Relaxed structures from a DFT study of a free-standing (11-20) film of 10 cation layers cut from wurtzite (P63mc) AlN; with 4 H2O taken up on each face per 27 Å² cell

They can include metastable forms, forms that only their symmetry keeps from distorting, and reference structures, such as a clean host or a free molecule. Many lattices were held, and may come from another functional. Learned potentials proposed many of the starting structures, and made any amorphous part.

A film (20 Al, 16 H, 20 N and 8 O atoms), relaxed in r2SCAN+rVV10:
64
Lattice="4.9695 0 0 0 5.3723 0 0 0 37.5" pbc="T T F"
H 1.363 2.776 7.021
H 0.456 1.742 7.906
N 1.344 2.234 7.877
H 2.624 1.098 8.133
O 3.332 0.417 8.347
H 1.359 2.895 8.652
H 2.852 5.086 8.819
H 4.281 0.717 9.601
O 1.914 4.215 10.248
H 1.271 4.958 10.207
O 4.92 0.733 10.37
H 4.629 4.027 10.995
Al 0.075 1.739 11.739
N 4.342 3.482 11.818
Al 2.467 3.584 11.751
O 1.855 1.914 12.029
Al 2.511 0.903 13.35
N 4.39 0.899 13.306
Al 0.004 4.482 13.311
N 1.896 4.509 13.301
Al 0.01 1.796 14.866
N 1.907 1.801 14.891
Al 2.487 3.594 14.861
N 4.386 3.588 14.861
Al 2.493 0.904 16.432
N 4.39 0.902 16.421
Al 0.006 4.483 16.417
N 1.903 4.486 16.416
Al 0.008 1.798 17.974
N 1.904 1.799 17.98
Al 2.492 3.589 17.967
N 4.389 3.589 17.969
Al 2.492 0.904 19.529
N 4.389 0.903 19.527
Al 0.008 4.484 19.522
N 1.904 4.486 19.515
Al 0.006 1.799 21.079
N 1.904 1.802 21.08
Al 2.493 3.593 21.064
N 4.39 3.59 21.075
Al 2.487 0.911 22.635
N 4.387 0.905 22.635
Al 0.01 4.485 22.63
N 1.908 4.49 22.605
Al 2.511 3.593 24.147
Al 0.005 1.8 24.185
N 1.896 1.826 24.195
N 4.39 3.589 24.19
O 1.856 4.605 25.467
N 4.343 0.8 25.678
Al 2.467 0.901 25.746
Al 0.076 4.429 25.757
H 4.63 1.345 26.501
O 4.921 3.424 27.127
O 1.916 1.534 27.249
H 1.273 2.277 27.29
H 4.283 3.41 27.897
H 2.854 2.408 28.68
H 1.363 0.22 28.848
O 3.334 3.111 29.152
H 2.626 3.792 29.366
H 0.458 4.441 29.595
N 1.348 4.932 29.624
H 1.367 0.103 30.479

A film (20 Al, 16 H, 20 N and 8 O atoms), relaxed in r2SCAN+rVV10:
64
Lattice="4.9695 0 0 0 5.3723 0 0 0 37.4" pbc="T T F"
H 1.344 2.775 6.996
H 0.431 1.741 7.877
N 1.321 2.231 7.851
H 2.594 1.091 8.109
O 3.299 0.407 8.324
H 1.334 2.891 8.627
H 2.817 5.08 8.798
H 4.248 0.708 9.57
O 1.878 4.21 10.219
H 1.233 4.952 10.178
O 4.886 0.727 10.34
H 4.59 4.02 10.966
Al 0.036 1.731 11.71
Al 2.428 3.577 11.722
N 4.303 3.475 11.789
O 1.816 1.908 12.001
Al 2.469 0.897 13.321
N 4.348 0.892 13.277
N 1.854 4.502 13.272
Al 4.932 4.475 13.282
Al 4.936 1.789 14.837
Al 2.443 3.588 14.832
N 4.343 3.581 14.832
N 1.864 1.794 14.862
Al 2.449 0.898 16.404
N 4.346 0.895 16.392
N 1.86 4.479 16.387
Al 4.932 4.476 16.388
Al 4.933 1.79 17.945
Al 2.448 3.582 17.938
N 4.345 3.581 17.94
N 1.86 1.791 17.951
Al 2.448 0.895 19.5
N 4.345 0.894 19.498
N 1.861 4.477 19.486
Al 4.934 4.476 19.494
Al 2.45 3.583 21.034
N 4.347 3.58 21.047
N 1.861 1.792 21.05
Al 4.933 1.789 21.05
Al 2.446 0.902 22.605
N 4.346 0.893 22.607
N 1.866 4.481 22.575
Al 4.938 4.474 22.602
Al 2.469 3.584 24.118
N 1.856 1.819 24.163
Al 4.936 1.789 24.156
N 4.348 3.576 24.164
O 1.812 4.6 25.431
N 4.304 0.799 25.649
Al 2.43 0.893 25.711
Al 0.03 4.421 25.721
H 4.58 1.323 26.49
O 4.781 3.435 27.114
O 1.862 1.492 27.219
H 1.254 2.254 27.283
H 4.931 3.961 27.944
H 1.124 0.267 28.555
H 3.161 1.954 28.804
O 0.474 5.128 29.069
H 4.784 0.457 29.346
N 3.703 1.807 29.655
H 4.185 2.677 29.857
H 3.037 1.651 30.404

A film (20 Al, 16 H, 20 N and 8 O atoms), relaxed in r2SCAN+rVV10:
64
Lattice="4.9695 0 0 0 5.3723 0 0 0 37.4" pbc="T T F"
H 1.276 0.487 7.025
H 0.238 1.748 7.167
N 1.02 1.274 7.611
H 2.346 2.352 7.997
O 3.1 2.937 8.301
H 0.654 0.897 8.485
H 3.629 2.352 8.874
H 2.53 4.117 9.414
H 3.77 0.414 10.108
O 4.365 1.188 10.169
O 2.335 4.621 10.248
H 2.124 1.358 10.885
Al 2.548 3.637 11.644
Al 4.947 1.793 11.667
N 1.85 1.887 11.724
O 4.329 3.458 11.941
Al 2.485 0.898 13.216
N 4.375 0.867 13.215
N 1.897 4.482 13.203
Al 0.018 4.474 13.254
N 1.897 1.792 14.766
Al 4.966 1.784 14.771
Al 2.49 3.584 14.766
N 4.387 3.578 14.797
Al 2.486 0.896 16.322
N 4.384 0.894 16.327
Al 0.003 4.475 16.337
N 1.9 4.478 16.32
Al 0.002 1.791 17.879
N 1.9 1.791 17.875
Al 2.488 3.582 17.872
N 4.384 3.581 17.885
Al 2.487 0.896 19.429
N 4.384 0.896 19.432
Al 0.003 4.478 19.433
N 1.899 4.478 19.421
Al 0.001 1.791 20.985
N 1.899 1.793 20.982
Al 2.488 3.584 20.969
N 4.384 3.582 20.984
Al 2.481 0.902 22.538
N 4.381 0.895 22.54
Al 0.005 4.475 22.538
N 1.902 4.481 22.511
N 1.89 1.816 24.099
Al 4.967 1.789 24.091
Al 2.505 3.583 24.051
N 4.384 3.578 24.097
O 1.849 4.594 25.373
N 4.335 0.79 25.584
Al 2.46 0.891 25.65
Al 0.069 4.419 25.663
H 4.621 1.335 26.407
O 4.911 3.413 27.033
O 1.906 1.522 27.152
H 1.262 2.264 27.193
H 4.27 3.399 27.799
H 2.838 2.398 28.581
H 1.34 0.204 28.744
O 3.315 3.103 29.052
H 2.606 3.783 29.265
H 0.436 4.427 29.494
N 1.325 4.918 29.522
H 1.343 0.092 30.375
